Relaxed structures from a DFT study of one CH4 molecule in amorphous SiO2

They can include metastable forms, forms that only their symmetry keeps from distorting, and reference structures, such as a clean host or a free molecule. Many lattices were held, and may come from another functional. Learned potentials proposed many of the starting structures, and made any amorphous part.

A cell of the film with one added CH4 (1 C, 4 H, 72 O and 36 Si atoms), relaxed in r2SCAN+rVV10:
113
Lattice="11.881 -0.0598 -0.2969 -0.0683 11.3876 -0.4657 -0.3172 -0.477 11.2424" pbc="T T T"
Si 2.646 0.473 -0.077
O 5.23 3.557 -0.117
Si 10.942 4.695 -0.079
Si 7.257 6.025 -0.083
O 8.418 9.575 -0.119
Si 0.944 2.715 0.2
O 2.062 3.878 0.576
O 8.244 7.112 0.563
O 8.673 0.77 0.795
O 9.811 4.166 0.962
Si 8.824 8.529 1.036
O 11.535 10.785 1.014
O 6.75 5.129 1.156
O 0.144 5.515 1.163
Si 5.917 3.754 1.329
O 10.426 8.407 1.26
O 2.236 0.181 1.46
O 0.408 2.067 1.598
Si 1.663 5.123 1.566
O 2.548 6.48 1.576
O 6.729 2.393 1.692
O 1.16 8.717 1.652
Si 11.633 9.339 1.76
Si 0.812 0.609 2.146
Si 7.9 1.332 2.088
Si 9.698 3.698 2.527
O 4.893 4.094 2.54
Si 2.172 7.786 2.492
O 8.26 9.02 2.46
O 9.061 2.224 2.795
O 7.313 0.053 2.931
O 3.481 8.602 2.949
O 1.659 4.604 3.081
O 8.695 4.794 3.162
O 11.095 3.686 3.335
Si 7.272 10.001 3.267
O 5.896 9.142 3.397
O 11.652 9.671 3.376
O 0.891 0.695 3.744
O 4.794 6.526 3.683
O 1.383 7.396 3.849
Si 4.995 4.929 3.933
Si 4.722 8.148 3.896
H 5.206 1.993 4.111
Si 0.607 4.235 4.249
Si 0.37 11.036 4.435
H 6.916 1.809 4.581
Si 8.068 4.839 4.638
O 6.468 4.857 4.594
O 7.797 10.233 4.77
C 5.888 1.706 4.91
O 3.933 4.192 4.908
O 1.429 3.145 5.098
H 5.68 0.671 5.184
O 0.353 5.504 5.228
O 1.727 10.863 5.33
O 8.498 3.517 5.438
O 8.742 6.095 5.403
Si 1.165 6.892 5.358
O 4.521 8.352 5.506
O 11.207 0.211 5.609
H 5.736 2.331 5.79
Si 2.9 3.296 5.775
O 3.33 1.745 6.067
O 2.607 6.653 6.066
O 0.306 7.932 6.248
Si 7.895 10.974 6.19
O 8.464 1.09 6.403
Si 8.944 2.591 6.654
O 10.569 2.574 6.673
Si 3.75 7.593 6.726
Si 2.365 0.653 6.782
Si 11.411 1.22 6.888
Si 9.273 6.163 6.925
O 8.959 10.216 7.141
O 2.745 4.09 7.159
O 9.844 7.637 7.194
O 10.517 5.157 7.304
O 6.516 -0.355 7.39
O 1.112 1.514 7.366
Si 11.427 7.978 7.378
O 2.932 8.652 7.637
O 4.789 6.802 7.691
O 8.02 5.792 7.871
O 11.443 9.492 7.914
O 3.107 -0.078 7.996
O 8.223 3.135 8.006
Si 10.205 10.523 8.132
O 10.836 0.596 8.255
O 5.84 4.467 8.342
Si 3.277 9.992 8.435
Si 7.462 4.438 8.569
Si 11.5 5.37 8.599
Si 2.504 4.117 8.738
O 0.16 6.967 8.745
O 4.848 10.047 8.792
Si 6.006 -0.189 8.916
Si 4.948 5.73 8.91
O 0.927 4.46 9.01
O 5.398 1.307 9.168
O 3.068 2.705 9.321
O 3.451 5.287 9.351
O 7.172 10.914 9.416
O 9.738 10.508 9.669
O 2.368 10.063 9.779
O 10.483 5.209 9.881
Si 4.276 1.987 10.132
O 7.736 4.54 10.159
O 5.758 6.245 10.243
Si 8.329 10.541 10.45
O 11.236 2.874 10.469
O 1.205 1.021 10.564
O 3.73 0.79 11.086

A cell of the film with one added CH4 (1 C, 4 H, 72 O and 36 Si atoms), relaxed in r2SCAN+rVV10:
113
Lattice="11.881 -0.0598 -0.2969 -0.0683 11.3876 -0.4657 -0.3172 -0.477 11.2424" pbc="T T T"
H 5.766 9.384 -0.497
O 8.543 9.511 -0.329
O 5.325 3.527 -0.206
Si 11.037 4.684 -0.163
Si 7.342 5.991 -0.177
H 4.164 8.723 -0.102
Si 1.041 2.714 0.124
C 5.08 9.147 0.315
O 2.154 3.879 0.512
O 8.308 7.093 0.476
O 8.583 0.656 0.801
O 9.911 4.135 0.871
Si 8.86 8.535 0.911
H 4.837 10.043 0.891
O 11.596 10.776 0.929
H 5.535 8.408 0.974
O 6.839 5.106 1.072
O 0.231 5.511 1.082
O 10.448 8.414 1.221
Si 5.965 3.758 1.256
O 2.305 0.163 1.384
O 0.488 2.059 1.511
Si 1.75 5.128 1.497
O 2.622 6.495 1.521
O 1.199 8.699 1.583
O 6.754 2.412 1.705
Si 11.676 9.333 1.687
Si 0.877 0.597 2.059
Si 7.908 1.333 2.092
O 8.21 9.111 2.265
Si 9.803 3.671 2.438
O 4.907 4.152 2.419
Si 2.211 7.786 2.446
O 9.138 2.209 2.694
O 3.495 8.622 2.944
O 7.292 0.15 3.049
O 1.746 4.614 3.014
O 8.834 4.796 3.071
O 11.202 3.632 3.248
Si 7.295 10.019 3.228
O 11.706 9.666 3.299
O 5.927 9.162 3.414
O 4.821 6.546 3.643
O 0.947 0.691 3.658
Si 5.061 4.947 3.831
O 1.404 7.378 3.788
Si 4.745 8.165 3.877
Si 0.699 4.212 4.175
Si 0.435 11.027 4.347
O 6.562 4.882 4.413
Si 8.155 4.839 4.523
O 7.92 10.139 4.71
O 4.078 4.146 4.836
O 1.555 3.135 5.007
O 0.403 5.47 5.16
O 1.801 10.855 5.225
O 8.505 3.494 5.322
O 8.823 6.078 5.318
Si 1.192 6.872 5.298
O 11.273 0.194 5.524
O 4.541 8.353 5.483
Si 3.026 3.266 5.69
O 3.463 1.709 5.965
O 2.636 6.627 6.006
Si 7.967 10.954 6.093
O 8.48 1.074 6.23
O 0.332 7.916 6.188
Si 8.978 2.563 6.522
O 10.605 2.553 6.54
Si 2.447 0.646 6.669
Si 3.773 7.564 6.681
Si 11.49 1.228 6.777
Si 9.333 6.145 6.846
O 6.509 11.028 6.805
O 2.863 4.051 7.079
O 9.88 7.626 7.139
O 9.03 10.262 7.092
O 1.194 1.538 7.219
O 10.584 5.147 7.221
Si 11.46 7.978 7.324
O 4.831 6.771 7.622
O 2.946 8.614 7.594
O 8.076 5.75 7.774
O 3.129 -0.096 7.909
O 8.28 3.092 7.895
O 11.47 9.484 7.889
Si 10.275 10.572 8.082
O 10.954 0.615 8.163
O 5.902 4.427 8.25
Si 3.315 9.976 8.343
Si 7.525 4.394 8.473
Si 11.57 5.361 8.514
O 4.898 10.03 8.64
Si 2.578 4.091 8.651
O 0.212 6.965 8.678
Si 6.056 -0.2 8.794
Si 5.015 5.689 8.827
O 1.001 4.452 8.897
O 5.445 1.29 9.057
O 3.126 2.682 9.256
O 3.52 5.254 9.284
O 7.206 10.903 9.318
O 9.783 10.654 9.612
O 2.43 10.057 9.699
O 10.561 5.196 9.8
Si 4.346 1.965 10.049
O 7.815 4.499 10.064
O 5.843 6.197 10.145
O 11.344 2.874 10.377
Si 8.357 10.54 10.362
O 1.299 1.018 10.491
O 3.818 0.766 11.013
Si 2.41 -0.017 11.093

A cell of the film with one added CH4 (1 C, 4 H, 72 O and 36 Si atoms), relaxed in r2SCAN+rVV10:
113
Lattice="11.881 -0.0598 -0.2969 -0.0683 11.3876 -0.4657 -0.3172 -0.477 11.2424" pbc="T T T"
O 4.024 1.275 -0.077
Si 7.222 6.011 -0.061
O 8.343 9.644 -0.068
Si 2.624 0.477 0.01
O 5.196 3.565 -0.046
Si 10.907 4.682 -0.034
Si 0.929 2.729 0.265
O 2.034 3.906 0.636
O 8.177 7.15 0.555
O 8.631 0.77 0.975
O 9.786 4.132 1.009
Si 8.727 8.571 1.067
O 11.486 10.819 1.064
O 6.769 5.111 1.197
O 0.097 5.52 1.209
O 10.326 8.46 1.318
Si 5.887 3.769 1.397
O 2.202 0.187 1.545
Si 1.622 5.154 1.618
O 2.481 6.527 1.635
O 0.393 2.094 1.668
O 1.068 8.733 1.709
O 6.676 2.412 1.818
Si 11.55 9.372 1.812
Si 0.773 0.629 2.213
Si 7.844 1.362 2.246
O 8.122 9.053 2.479
Si 9.69 3.701 2.588
O 4.851 4.151 2.581
Si 2.072 7.811 2.569
O 9.019 2.257 2.922
O 7.227 0.13 3.143
O 1.639 4.648 3.138
O 3.362 8.636 3.066
O 8.713 4.83 3.199
O 11.096 3.675 3.382
O 11.575 9.696 3.429
Si 7.172 10.011 3.357
O 5.78 9.178 3.458
O 4.692 6.557 3.746
O 0.824 0.717 3.813
O 1.259 7.41 3.91
Si 4.969 4.971 3.978
Si 4.624 8.175 3.979
Si 0.601 4.241 4.303
Si 0.314 11.044 4.495
O 6.464 4.962 4.583
Si 8.059 4.9 4.66
O 7.708 10.126 4.871
O 3.986 4.169 4.985
O 1.461 3.16 5.125
O 0.303 5.49 5.295
O 8.782 6.145 5.399
Si 1.068 6.904 5.424
O 1.686 10.872 5.369
O 8.412 3.583 5.503
O 4.468 8.352 5.598
O 11.16 0.2 5.689
Si 2.924 3.286 5.825
O 3.356 1.726 6.1
O 2.518 6.683 6.12
O 8.317 1.103 6.228
Si 7.842 11.002 6.208
O 0.204 7.929 6.332
Si 8.831 2.559 6.645
O 10.455 2.533 6.713
Si 2.335 0.669 6.806
Si 3.676 7.584 6.8
Si 11.383 1.239 6.938
Si 9.262 6.11 6.939
O 2.744 4.066 7.216
O 8.983 10.364 7.155
O 1.086 1.578 7.338
O 10.526 5.139 7.325
O 9.768 7.593 7.311
O 6.508 -0.295 7.481
Si 11.345 7.97 7.477
H 6.854 7.795 7.62
O 4.678 6.723 7.737
O 2.908 8.659 7.733
O 7.99 5.577 7.763
O 8.097 2.977 8.046
O 11.355 9.477 8.034
O 3.007 -0.066 8.057
Si 10.186 10.59 8.214
O 10.913 0.625 8.349
O 5.765 4.413 8.401
H 7.738 9.101 8.389
Si 3.231 10.022 8.502
Si 7.389 4.329 8.583
Si 11.461 5.36 8.648
C 7.169 8.204 8.579
Si 2.447 4.095 8.787
O 0.114 6.962 8.827
O 4.799 10.138 8.85
Si 5.959 -0.096 8.988
O 0.874 4.439 9.04
Si 4.872 5.674 8.969
H 7.817 7.5 9.091
O 5.307 1.382 9.183
H 6.305 8.416 9.197
O 2.982 2.694 9.408
O 3.377 5.256 9.433
O 9.644 10.612 9.727
O 10.432 5.186 9.919
O 2.342 10.071 9.861
O 7.153 -0.269 10.035
Si 4.214 2.009 10.205
O 7.701 4.541 10.16
O 5.672 6.183 10.306
O 11.22 2.869 10.519
Si 8.254 10.631 10.546
O 1.186 1.023 10.647
